Relaxed point defects in Ta4Hf2Sb7Rh5Ir2 (C2)

Each is one defect in a periodic cell, named by the atoms that it adds and removes. Nearby atoms may have rearranged, and its site needn't be the most stable one. Unless it was free, the lattice is the bulk crystal's, which may come from another functional.

One interstitial He atom (HeHf2Ir2Rh5Sb7Ta4), relaxed in r2SCAN with the lattice free:
21
Lattice="0 6.2203 0 6.9173 -3.1101 0.0026 15.2144 -12.4406 -9.6804" pbc="T T T"
Rh 19.894 -11 -8.975
Sb 17.802 -12.437 -8.415
Ta 17.973 -9.329 -8.364
Rh 15.918 -10.702 -7.54
Sb 13.886 -6.219 -7.069
Ta 13.809 -9.306 -6.996
Ir 11.79 -4.639 -6.35
Hf 9.658 -3.061 -5.579
Sb 9.696 -6.165 -5.539
Rh 14.527 -7.789 -4.888
Hf 12.48 -6.171 -4.2
Sb 12.441 -3.054 -4.24
Ir 10.347 -1.529 -3.429
Ta 8.329 0.024 -2.782
Sb 8.252 -3.109 -2.709
Rh 6.22 -1.372 -2.239
Ta 4.165 0.002 -1.414
Sb 4.336 3.114 -1.363
Rh 2.243 4.55 -0.803
He 6.92 -3.088 -0.048
Sb 6.92 0.057 -0.048
